Relaxed structures from a DFT study of C on Si's site near the interface of SiO2 on the polar faces of 4H-SiC

They can include metastable forms and reference structures, such as a clean host or a free molecule. Learned potentials proposed many of the starting structures, and made any amorphous part.

A periodic cell (C92H8O63Si119, charge -1, net moment 1 μB), relaxed in r2SCAN:
282
Lattice="11.0972 0 0 -0.4268 11.089 0 -0.8096 0.6209 25.9901" pbc="T T T"
C 4.061 4.629 0.502
C 4.932 1.631 0.646
C 3.168 7.617 0.615
C 7.965 1.034 0.731
C 0.974 5.295 0.723
C 6.158 6.856 0.692
C 8.277 9.021 0.693
C 10.854 0.104 0.756
C 1.889 2.375 0.756
C 10.019 3.044 0.779
C 7.036 3.883 0.769
C 9.185 6.06 0.808
C 0.185 8.282 0.795
C 5.305 9.81 0.777
C 2.32 10.554 0.754
Si 3.628 2.893 1.237
Si 2.755 5.847 1.17
Si 6.6 2.168 1.345
Si 5.741 5.123 1.29
Si 7.855 7.314 1.347
Si 4.877 8.078 1.327
Si 1.897 8.811 1.339
Si 7.036 10.314 1.269
Si 1.462 0.654 1.378
Si 0.61 3.572 1.382
Si 8.741 4.31 1.386
Si -0.223 6.578 1.432
Si 9.985 9.492 1.373
Si 4.036 11.037 1.361
Si 9.637 1.357 1.492
C 2.757 5.837 3.121
C 6.6 2.143 3.229
C 3.626 2.892 3.16
C 5.734 5.104 3.188
C 7.881 7.312 3.227
C 4.883 8.065 3.209
C 1.911 8.798 3.225
C 7.04 10.304 3.186
C 4.04 11.03 3.237
C 1.474 0.661 3.256
C 9.609 1.38 3.324
C 0.626 3.602 3.257
C 8.742 4.348 3.256
C -0.215 6.564 3.282
C 10.006 9.514 3.252
Si 5.317 3.379 3.843
Si 2.348 4.12 3.824
Si 4.456 6.334 3.824
Si 6.598 8.563 3.836
Si 6.178 0.422 3.862
Si 3.191 1.172 3.858
Si 0.216 1.888 3.922
Si 8.305 2.624 3.889
Si 10.452 4.836 3.891
Si 7.445 5.586 3.853
Si 1.504 7.065 3.851
Si 9.588 7.797 3.887
Si 3.613 9.3 3.865
Si 0.625 10.018 3.881
Si 8.733 10.743 3.898
C 5.323 3.373 5.741
C 2.354 4.121 5.732
C 7.452 5.587 5.739
C 4.465 6.336 5.724
C 1.506 7.067 5.742
C 6.6 8.557 5.731
C 6.179 0.409 5.751
C 3.192 1.167 5.757
C 0.209 1.891 5.793
C 8.306 2.621 5.764
C 10.453 4.842 5.765
C 9.596 7.799 5.765
C 3.617 9.297 5.756
C 0.631 10.022 5.772
C 8.734 10.746 5.775
Si 1.49 0.662 6.409
Si 9.586 1.386 6.394
Si 6.597 2.129 6.385
Si 3.623 2.888 6.393
Si 0.65 3.623 6.387
Si 8.738 4.351 6.374
Si 5.741 5.104 6.367
Si 2.775 5.84 6.39
Si -0.203 6.572 6.375
Si 7.876 7.319 6.368
Si 4.896 8.06 6.376
Si 1.919 8.791 6.397
Si 10.02 9.522 6.406
Si 7.026 10.269 6.402
Si 4.046 11.02 6.395
C 8.744 4.344 8.24
C 5.742 5.106 8.243
C -0.192 6.576 8.241
C 7.879 7.322 8.234
C 1.489 0.666 8.293
C 9.585 1.381 8.262
C 6.595 2.12 8.264
C 3.626 2.884 8.287
C 0.659 3.625 8.259
C 2.777 5.842 8.286
C 4.902 8.06 8.264
C 1.922 8.792 8.285
C 10.023 9.526 8.284
C 7.027 10.271 8.287
C 4.045 11.019 8.286
Si 7.008 3.853 8.849
Si 9.184 6.099 8.829
Si 7.882 0.905 8.936
Si 4.895 1.65 8.949
Si 1.923 2.397 8.934
Si 10.054 3.097 8.857
Si 4.051 4.608 8.93
Si 1.071 5.345 8.926
Si 6.182 6.828 8.902
Si 3.211 7.568 8.938
Si 0.211 8.293 8.915
Si 8.307 9.033 8.921
Si 5.32 9.78 8.927
Si 2.342 10.52 8.925
Si -0.655 11.256 8.92
C 10.074 3.076 10.709
C 7.001 3.845 10.695
C 9.194 6.095 10.655
C 1.924 2.405 10.835
C 4.059 4.613 10.832
C 1.083 5.342 10.833
C 6.186 6.831 10.784
C 3.225 7.582 10.848
C 0.208 8.288 10.801
C 8.301 9.029 10.804
C 5.312 9.792 10.819
C 2.334 10.526 10.808
C -0.66 11.261 10.805
C 7.881 0.906 10.853
C 4.892 1.655 10.873
Si 8.759 4.343 11.11
Si 1.475 0.672 11.421
Si 5.795 5.103 11.409
Si -0.244 6.548 11.421
Si 7.908 7.271 11.434
Si 1.91 8.802 11.438
Si 10.013 9.525 11.416
Si 9.593 1.411 11.467
Si 6.617 2.166 11.473
Si 3.616 2.909 11.51
Si 0.622 3.619 11.466
Si 2.8 5.859 11.482
Si 4.954 8.078 11.501
Si 7.015 10.245 11.468
Si 4.026 11.007 11.489
C 8.776 4.279 12.828
C 8 7.151 13.214
C 1.466 0.677 13.277
C 5.852 5.096 13.284
C -0.232 6.524 13.324
C 1.889 8.814 13.31
C 10.006 9.533 13.28
C 9.567 1.413 13.436
C 6.619 2.192 13.406
C 0.592 3.622 13.416
C 2.862 5.912 13.386
C 6.904 10.217 13.373
C 3.997 11.019 13.408
C 3.594 2.941 13.471
C 5.053 8.211 13.472
Si 7.696 5.449 13.765
Si 9.552 7.761 13.824
Si 8.369 2.866 13.899
Si 10.218 4.785 13.855
Si 4.68 6.393 13.95
Si 1.455 7.085 13.91
Si 0.6 10.039 13.9
Si 8.681 10.727 13.913
Si 6.136 0.455 13.984
Si 3.148 1.173 13.965
Si 0.212 1.867 13.995
Si 5.36 3.445 13.977
Si 2.281 4.229 14.046
C 6.328 8.936 14.001
Si 3.567 9.261 14.053
C 8.754 4.394 15.15
O 6.746 8.655 15.318
H 1.286 7.177 15.354
O 9.388 7.906 15.46
O 8.635 10.481 15.543
O 6.011 0.448 15.605
O 2.94 1.056 15.601
O 5.502 3.65 15.619
O 4.838 6.211 15.588
O 0.66 10.22 15.551
O 0.402 1.663 15.664
O 2.008 4.501 15.668
O 3.316 8.992 15.679
Si 8.258 8.952 15.972
Si 1.516 0.561 16.22
H 8.743 4.448 16.237
Si 5.196 4.947 16.538
H 10.357 1.735 17.081
Si 2.398 5.162 17.101
O 2.416 6.778 17.114
Si 3.06 8.272 17.118
Si 6.172 0.742 17.164
O 7.4 1.778 17.34
O 3.882 4.616 17.431
O 8.39 8.861 17.561
O 6.272 5.296 17.695
O 1.642 0.45 17.826
O 4.838 1.461 17.762
O 4.512 8.168 17.81
O 6.002 10.407 17.916
O 9.978 1.534 17.95
O 2.091 9.139 18.094
O 1.494 4.606 18.329
Si 8.569 2.152 18.386
O 8.686 3.772 18.543
O 8.866 6.482 18.704
Si 5.507 9.066 18.691
Si 8.26 7.978 18.892
Si 1.461 10.367 18.939
Si 4.523 2.225 19.155
O 6.669 8.053 19.189
O 2.961 2.61 19.288
Si 5.849 5.046 19.278
O 5.456 3.489 19.43
Si 8.653 5.08 19.497
Si 1.86 3.722 19.648
O 0.036 10.061 19.623
O 8.132 1.45 19.782
H 4.796 5.935 19.757
O 4.746 9.555 20.015
O 9.012 8.657 20.139
O 0.498 3.025 20.187
O 7.189 5.218 20.178
O 2.445 10.726 20.201
O 4.939 1.181 20.312
O 9.77 4.891 20.649
Si 4 10.795 20.698
Si 10.052 9.709 20.763
O 2.42 4.655 20.885
Si 8.648 1.175 21.279
Si -0.544 3.623 21.288
O 9.229 10.992 21.315
O 9.502 2.488 21.725
O 1.043 6.705 21.744
O -0.29 9.003 22.016
O 7.333 0.942 22.218
Si 1.637 5.255 22.176
O 4.482 10.697 22.246
O 0.388 4.232 22.494
Si 0.173 7.646 22.733
Si 5.609 11.532 23.076
O 9.957 6.794 23.197
O 2.515 5.523 23.513
O 5.229 1.583 23.857
O 1.125 7.95 24.017
O 8.839 4.455 24.097
O 4.082 3.7 24.215
O 9.779 2.029 24.313
O 5.074 5.983 24.305
O 3.929 8.171 24.259
O 6.673 8.241 24.273
O 2.398 10.118 24.335
O 8.704 10.375 24.327
O 6.154 10.644 24.299
O 0.002 11.222 24.329
O 2.618 1.579 24.364
Si 9.593 5.874 24.468
Si 3.667 5.178 24.606
Si 4.067 2.208 24.757
Si 5.317 7.507 24.815
Si 2.434 8.558 24.755
Si 7.312 9.667 24.832
Si 1.501 11.314 24.904
Si 9.636 11.62 24.883
Si 8.809 3.116 25.044
O 7.46 2.129 25.321
O -0.087 5.67 25.279
O 8.548 6.758 25.348
H 1 3.008 25.65
H 6.259 4.491 25.665
H -0.643 8.855 25.69
H 4.463 10.444 25.675

A periodic cell (C92H8O63Si119, charge +1, net moment 1 μB), relaxed in r2SCAN:
282
Lattice="11.0972 0 0 -0.4268 11.089 0 -0.8096 0.6209 25.9901" pbc="T T T"
C 4.061 4.635 0.502
C 4.931 1.636 0.646
C 3.168 7.623 0.615
C 7.963 1.039 0.731
C 0.973 5.3 0.722
C 6.158 6.862 0.693
C 8.277 9.025 0.696
C 10.852 0.11 0.756
C 1.888 2.381 0.756
C 10.016 3.05 0.78
C 7.035 3.889 0.771
C 9.185 6.065 0.809
C 0.184 8.288 0.797
C 5.304 9.816 0.779
C 2.318 10.559 0.753
Si 3.626 2.899 1.23
Si 2.755 5.853 1.163
Si 6.597 2.174 1.34
Si 5.74 5.129 1.285
Si 7.854 7.319 1.343
Si 4.876 8.084 1.321
Si 1.896 8.817 1.333
Si 7.035 10.319 1.262
Si 1.46 0.66 1.372
Si 0.607 3.578 1.376
Si 8.74 4.315 1.382
Si -0.223 6.584 1.428
Si 9.984 9.498 1.369
Si 4.034 11.043 1.355
Si 9.636 1.363 1.488
C 2.755 5.843 3.122
C 6.599 2.15 3.231
C 3.623 2.899 3.162
C 5.733 5.11 3.191
C 7.879 7.318 3.23
C 4.881 8.071 3.211
C 1.909 8.804 3.227
C 7.038 10.311 3.188
C 4.038 11.036 3.238
C 1.472 0.668 3.257
C 9.606 1.387 3.326
C 0.623 3.609 3.26
C 8.74 4.355 3.259
C -0.217 6.571 3.285
C 10.004 9.52 3.255
Si 3.188 1.179 3.849
Si 5.315 3.386 3.836
Si 2.345 4.127 3.816
Si 7.443 5.593 3.847
Si 4.453 6.34 3.816
Si 1.502 7.072 3.844
Si 6.596 8.57 3.827
Si 6.175 0.429 3.853
Si 0.214 1.895 3.915
Si 8.303 2.631 3.883
Si 10.45 4.843 3.885
Si 9.586 7.803 3.881
Si 3.61 9.306 3.856
Si 0.624 10.025 3.873
Si 8.731 10.75 3.891
C 5.32 3.38 5.744
C 2.35 4.128 5.736
C 7.45 5.594 5.745
C 4.462 6.342 5.727
C 1.502 7.074 5.746
C 6.597 8.565 5.733
C 6.176 0.418 5.752
C 3.189 1.175 5.758
C 0.206 1.898 5.796
C 8.303 2.63 5.769
C 10.45 4.849 5.77
C 9.593 7.806 5.769
C 3.614 9.305 5.757
C 0.629 10.029 5.775
C 8.732 10.754 5.777
Si 1.487 0.67 6.399
Si 9.584 1.394 6.384
Si 6.594 2.137 6.375
Si 3.62 2.895 6.382
Si 0.647 3.63 6.379
Si 8.735 4.359 6.367
Si 5.738 5.11 6.356
Si 2.772 5.847 6.38
Si -0.206 6.578 6.366
Si 7.873 7.326 6.356
Si 4.891 8.067 6.36
Si 1.916 8.798 6.386
Si 10.018 9.53 6.394
Si 7.023 10.278 6.386
Si 4.041 11.029 6.38
C 5.738 5.113 8.248
C -0.196 6.583 8.249
C 7.874 7.331 8.242
C 1.486 0.674 8.296
C 9.583 1.39 8.266
C 6.592 2.128 8.269
C 3.623 2.892 8.29
C 0.655 3.632 8.265
C 8.741 4.354 8.251
C 2.774 5.849 8.29
C 4.897 8.069 8.262
C 1.918 8.8 8.288
C 10.021 9.535 8.287
C 7.023 10.281 8.286
C 4.04 11.029 8.283
Si 7.004 3.86 8.843
Si 9.181 6.108 8.817
Si 7.88 0.914 8.92
Si 4.891 1.659 8.936
Si 1.92 2.405 8.925
Si 10.051 3.105 8.852
Si 4.046 4.614 8.922
Si 1.07 5.35 8.917
Si 6.171 6.834 8.88
Si 3.206 7.574 8.922
Si 0.209 8.302 8.904
Si 8.305 9.048 8.897
Si 5.312 9.792 8.9
Si 2.338 10.529 8.912
Si -0.656 11.266 8.909
C 10.068 3.086 10.72
C 6.999 3.851 10.704
C 9.193 6.103 10.667
C 1.921 2.413 10.838
C 4.056 4.62 10.839
C 1.081 5.349 10.839
C 6.173 6.838 10.787
C 0.207 8.296 10.807
C 8.299 9.043 10.807
C 5.303 9.805 10.805
C 2.332 10.534 10.808
C -0.661 11.269 10.809
C 7.879 0.908 10.859
C 4.888 1.663 10.876
C 3.224 7.587 10.851
Si 8.751 4.346 11.11
Si 1.477 0.682 11.413
Si 5.786 5.101 11.402
Si -0.234 6.557 11.409
Si 7.896 7.283 11.351
Si 1.913 8.811 11.426
Si 10.021 9.539 11.403
Si 6.996 10.254 11.426
Si 9.595 1.416 11.457
Si 6.611 2.166 11.462
Si 3.611 2.914 11.507
Si 0.622 3.624 11.463
Si 2.798 5.862 11.479
Si 4.944 8.101 11.459
Si 4.019 11.018 11.472
C 8.781 4.29 12.838
C 8.077 7.08 13.175
C 1.473 0.684 13.274
C 5.846 5.098 13.294
C -0.238 6.523 13.325
C 1.904 8.814 13.307
C 10.012 9.546 13.289
C 9.572 1.415 13.445
C 6.626 2.179 13.414
C 0.591 3.627 13.422
C 2.861 5.917 13.397
C 6.924 10.165 13.362
C 4.003 11.016 13.407
C 3.594 2.942 13.479
C 5.109 8.204 13.46
Si 7.669 5.382 13.818
Si 9.616 7.793 13.843
Si 8.375 2.853 13.91
Si 10.225 4.778 13.871
Si 1.462 7.091 13.923
Si 0.623 10.059 13.905
Si 8.702 10.743 13.937
Si 6.113 0.467 14.003
Si 3.145 1.179 13.974
Si 0.226 1.872 14.007
Si 5.349 3.435 13.996
Si 4.664 6.375 13.985
C 6.355 8.924 13.993
Si 2.278 4.228 14.064
Si 3.556 9.281 14.068
C 8.746 4.377 15.168
O 6.786 8.59 15.206
H 1.269 7.195 15.364
O 9.359 7.9 15.46
O 6.046 0.377 15.613
O 2.949 1.037 15.603
O 5.514 3.654 15.626
O 4.859 6.213 15.606
O 0.659 10.223 15.552
O 8.611 10.491 15.565
O 0.419 1.668 15.666
O 1.991 4.508 15.673
O 3.343 8.959 15.67
Si 8.297 8.973 16.02
Si 1.523 0.562 16.242
H 8.717 4.422 16.254
Si 5.196 4.94 16.569
H 10.395 1.793 17.138
Si 2.384 5.153 17.121
O 2.411 6.772 17.104
Si 3.065 8.258 17.137
Si 6.185 0.71 17.187
O 7.418 1.739 17.327
O 3.87 4.604 17.424
O 8.354 8.832 17.582
O 4.845 1.432 17.749
O 6.27 5.299 17.712
O 1.643 0.447 17.837
O 4.526 8.146 17.803
O 6.01 10.362 17.912
O 9.979 1.507 17.962
O 2.102 9.15 18.08
O 1.484 4.592 18.338
Si 8.57 2.133 18.398
O 8.682 3.756 18.517
O 8.858 6.462 18.701
Si 5.498 9.04 18.721
Si 8.247 7.943 18.937
Si 1.456 10.359 18.957
Si 4.526 2.201 19.149
O 6.658 8.026 19.217
O 2.97 2.605 19.267
Si 5.861 5.018 19.304
O 5.477 3.457 19.396
Si 8.667 5.051 19.499
O 0.023 10.036 19.605
Si 1.864 3.705 19.662
O 8.119 1.433 19.783
H 4.8 5.894 19.786
O 4.714 9.535 20.018
O 0.511 2.992 20.193
O 7.207 5.185 20.188
O 9.011 8.642 20.15
O 2.432 10.717 20.216
O 4.938 1.154 20.298
O 9.797 4.865 20.627
Si 3.988 10.782 20.718
Si 10.055 9.699 20.774
O 2.426 4.644 20.885
Si 8.643 1.163 21.285
Si -0.53 3.599 21.295
O 9.228 10.983 21.305
O 9.498 2.477 21.717
O 1.043 6.694 21.74
O -0.276 8.998 22.013
O 7.328 0.929 22.217
Si 1.641 5.248 22.18
O 4.483 10.688 22.254
O 0.396 4.218 22.494
Si 0.18 7.638 22.735
Si 5.608 11.528 23.087
O 9.959 6.793 23.194
O 2.518 5.522 23.512
O 5.225 1.584 23.853
O 1.131 7.945 24.017
O 8.835 4.46 24.097
O 4.089 3.704 24.216
O 9.773 2.033 24.31
O 5.077 5.987 24.307
O 3.932 8.178 24.259
O 6.677 8.244 24.272
O 2.396 10.122 24.332
O 8.704 10.379 24.326
O 6.152 10.647 24.312
O -0.001 11.227 24.328
O 2.616 1.586 24.364
Si 9.591 5.878 24.469
Si 3.672 5.181 24.605
Si 4.065 2.212 24.754
Si 5.319 7.512 24.812
Si 2.437 8.563 24.751
Si 7.315 9.668 24.832
Si 1.498 11.319 24.9
Si 9.633 11.625 24.88
Si 8.804 3.121 25.041
O 7.455 2.135 25.323
O -0.089 5.672 25.28
O 8.55 6.766 25.351
H 0.998 3.014 25.651
H 6.258 4.497 25.666
H -0.645 8.86 25.691
H 4.46 10.449 25.676

A periodic cell (C92H8O63Si119, charge +1, net moment 1 μB), relaxed in r2SCAN:
282
Lattice="11.0972 0 0 -0.4268 11.089 0 -0.8096 0.6209 25.9901" pbc="T T T"
C 4.061 4.634 0.501
C 4.931 1.635 0.645
C 3.168 7.623 0.615
C 7.962 1.039 0.731
C 0.972 5.3 0.722
C 6.158 6.862 0.692
C 8.278 9.025 0.697
C 10.852 0.11 0.757
C 1.887 2.381 0.755
C 10.015 3.05 0.78
C 7.035 3.889 0.771
C 9.185 6.066 0.809
C 0.184 8.288 0.797
C 5.303 9.815 0.778
C 2.318 10.559 0.753
Si 3.626 2.898 1.229
Si 2.754 5.852 1.162
Si 6.597 2.174 1.339
Si 5.739 5.129 1.284
Si 7.854 7.319 1.343
Si 4.876 8.084 1.321
Si 1.896 8.817 1.333
Si 7.035 10.319 1.261
Si 1.46 0.66 1.372
Si 0.607 3.578 1.376
Si 8.74 4.316 1.382
Si -0.224 6.584 1.428
Si 9.985 9.498 1.369
Si 4.034 11.042 1.355
Si 9.635 1.363 1.488
C 2.753 5.844 3.122
C 6.598 2.151 3.231
C 3.622 2.899 3.16
C 5.732 5.111 3.189
C 7.879 7.318 3.23
C 4.88 8.071 3.21
C 1.908 8.804 3.227
C 7.038 10.311 3.187
C 4.037 11.036 3.237
C 1.472 0.668 3.256
C 9.606 1.388 3.327
C 0.622 3.61 3.259
C 8.739 4.356 3.258
C -0.218 6.572 3.285
C 10.004 9.521 3.255
Si 3.188 1.179 3.849
Si 5.313 3.386 3.832
Si 2.344 4.127 3.815
Si 7.442 5.593 3.846
Si 4.451 6.341 3.814
Si 1.5 7.072 3.846
Si 6.595 8.571 3.826
Si 6.175 0.429 3.852
Si 0.215 1.896 3.913
Si 8.303 2.633 3.882
Si 10.449 4.844 3.886
Si 9.586 7.804 3.881
Si 3.609 9.307 3.856
Si 0.623 10.026 3.873
Si 8.73 10.751 3.89
C 5.317 3.381 5.738
C 2.349 4.128 5.735
C 7.447 5.596 5.744
C 4.459 6.344 5.725
C 1.498 7.075 5.75
C 6.596 8.566 5.732
C 6.176 0.418 5.75
C 3.189 1.174 5.758
C 0.209 1.9 5.793
C 8.303 2.634 5.769
C 10.448 4.852 5.771
C 9.591 7.809 5.769
C 3.612 9.305 5.756
C 0.629 10.03 5.775
C 8.732 10.757 5.777
Si 1.488 0.67 6.4
Si 9.588 1.399 6.379
Si 6.59 2.14 6.367
Si 3.618 2.894 6.38
Si 0.646 3.631 6.379
Si 8.733 4.364 6.37
Si 5.734 5.11 6.35
Si 2.769 5.847 6.379
Si -0.211 6.581 6.371
Si 7.871 7.329 6.353
Si 4.889 8.068 6.359
Si 1.915 8.799 6.388
Si 10.018 9.533 6.394
Si 7.022 10.279 6.386
Si 4.043 11.028 6.382
C 5.731 5.11 8.24
C 7.869 7.336 8.236
C 1.487 0.673 8.298
C 9.59 1.399 8.257
C 6.586 2.133 8.256
C 3.62 2.888 8.289
C 0.653 3.635 8.265
C 8.738 4.365 8.258
C 2.768 5.849 8.289
C -0.207 6.588 8.259
C 4.896 8.067 8.261
C 1.919 8.8 8.289
C 10.022 9.539 8.288
C 7.024 10.285 8.287
C 4.043 11.024 8.287
Si 6.999 3.861 8.835
Si 9.165 6.123 8.834
Si 7.885 0.931 8.897
Si 4.891 1.655 8.936
Si 1.917 2.405 8.926
Si 10.048 3.115 8.852
Si 4.039 4.61 8.915
Si 1.061 5.354 8.915
Si 6.169 6.829 8.866
Si 3.205 7.572 8.922
Si 0.211 8.307 8.908
Si 8.307 9.049 8.895
Si 5.316 9.786 8.909
Si 2.341 10.527 8.918
Si -0.656 11.271 8.909
C 10.059 3.111 10.723
C 6.991 3.852 10.694
C 9.156 6.138 10.701
C 7.894 0.95 10.808
C 1.913 2.414 10.84
C 4.04 4.609 10.833
C 1.06 5.357 10.835
C 6.169 6.814 10.762
C 0.213 8.305 10.811
C 8.304 9.047 10.803
C 5.322 9.783 10.823
C 2.341 10.529 10.815
C -0.661 11.279 10.811
C 4.89 1.651 10.877
C 3.227 7.576 10.852
Si 8.735 4.363 11.11
Si 1.482 0.679 11.418
Si 5.771 5.083 11.385
Si -0.254 6.575 11.403
Si 7.847 7.311 11.373
Si 1.926 8.807 11.438
Si 10.025 9.548 11.405
Si 7.03 10.299 11.394
Si 9.6 1.439 11.454
Si 6.612 2.17 11.456
Si 3.606 2.9 11.507
Si 0.614 3.633 11.464
Si 2.777 5.852 11.464
Si 4.96 8.053 11.457
Si 4.037 10.997 11.484
C 8.741 4.357 12.84
C 7.075 10.53 13.217
C 1.486 0.676 13.279
C 5.812 5.061 13.277
C -0.316 6.554 13.311
C 7.753 7.327 13.319
C 1.948 8.796 13.323
C 10.027 9.555 13.291
C 6.625 2.198 13.402
C 0.575 3.646 13.424
C 2.797 5.883 13.381
C 4.043 10.974 13.414
C 9.609 1.477 13.453
C 3.584 2.917 13.479
C 5.163 8.034 13.454
Si 7.61 5.392 13.83
Si 9.549 7.825 13.846
Si 8.361 2.884 13.904
Si 10.197 4.805 13.872
Si 1.418 7.092 13.92
Si 0.652 10.043 13.911
Si 8.745 10.797 13.928
Si 6.164 0.457 13.989
Si 3.171 1.137 13.977
Si 0.25 1.89 14.012
Si 5.339 3.405 13.989
Si 4.576 6.265 13.952
C 6.603 8.045 13.982
Si 2.256 4.202 14.066
Si 3.655 9.216 14.094
C 8.713 4.41 15.175
O 6.806 8.483 15.222
H 1.237 7.159 15.364
O 9.411 7.876 15.474
O 8.575 10.438 15.539
O 6.057 0.379 15.6
O 2.971 1.011 15.606
O 5.506 3.627 15.62
O 4.807 6.16 15.576
O 0.666 10.215 15.557
O 0.447 1.67 15.67
O 1.987 4.486 15.676
O 3.372 8.923 15.689
Si 8.313 8.922 16.022
Si 1.541 0.551 16.244
H 8.685 4.447 16.261
Si 5.177 4.908 16.561
H 10.411 1.79 17.148
Si 2.376 5.129 17.125
O 2.405 6.748 17.107
Si 6.191 0.683 17.174
Si 3.074 8.229 17.151
O 7.42 1.717 17.331
O 3.861 4.574 17.429
O 8.38 8.815 17.587
O 6.259 5.293 17.689
O 1.657 0.433 17.84
O 4.851 1.394 17.756
O 4.527 8.102 17.832
O 6.017 10.326 17.886
O 9.985 1.489 17.961
O 2.109 9.129 18.084
O 1.478 4.566 18.343
Si 8.574 2.114 18.396
O 8.688 3.739 18.506
O 8.872 6.442 18.695
Si 5.511 9.018 18.719
Si 8.265 7.925 18.939
Si 1.468 10.343 18.958
Si 4.537 2.18 19.147
O 6.675 8.008 19.214
O 2.982 2.59 19.272
Si 5.865 5.002 19.286
O 5.494 3.437 19.37
Si 8.674 5.031 19.491
O 0.035 10.027 19.609
Si 1.87 3.684 19.667
O 8.124 1.422 19.785
H 4.801 5.87 19.777
O 4.743 9.533 20.016
O 0.52 2.967 20.202
O 7.21 5.172 20.17
O 9.032 8.617 20.154
O 2.449 10.698 20.214
O 4.947 1.149 20.311
O 9.799 4.84 20.623
Si 4.003 10.771 20.719
Si 10.066 9.686 20.775
O 2.427 4.63 20.886
Si 8.647 1.147 21.287
Si -0.525 3.58 21.298
O 9.227 10.964 21.301
O 9.505 2.457 21.722
O 1.045 6.683 21.74
O -0.264 8.993 22.018
O 7.332 0.917 22.219
Si 1.642 5.237 22.18
O 4.491 10.671 22.257
O 0.397 4.207 22.495
Si 0.185 7.63 22.737
Si 5.61 11.521 23.089
O 9.961 6.789 23.193
O 2.519 5.513 23.511
O 5.222 1.577 23.848
O 1.136 7.935 24.018
O 8.833 4.46 24.097
O 4.098 3.702 24.218
O 9.772 2.033 24.313
O 5.077 5.988 24.306
O 3.933 8.179 24.26
O 6.679 8.243 24.272
O 2.392 10.12 24.331
O 8.705 10.378 24.326
O 6.153 10.647 24.32
O -0.001 11.229 24.327
O 2.616 1.586 24.364
Si 9.591 5.877 24.468
Si 3.674 5.179 24.604
Si 4.067 2.21 24.753
Si 5.32 7.512 24.812
Si 2.438 8.561 24.752
Si 7.317 9.666 24.834
Si 1.498 11.319 24.899
Si 9.633 11.625 24.881
Si 8.802 3.121 25.041
O 7.452 2.136 25.323
O -0.09 5.67 25.28
O 8.552 6.767 25.35
H 0.996 3.013 25.65
H 6.257 4.497 25.666
H -0.645 8.861 25.692
H 4.459 10.448 25.676
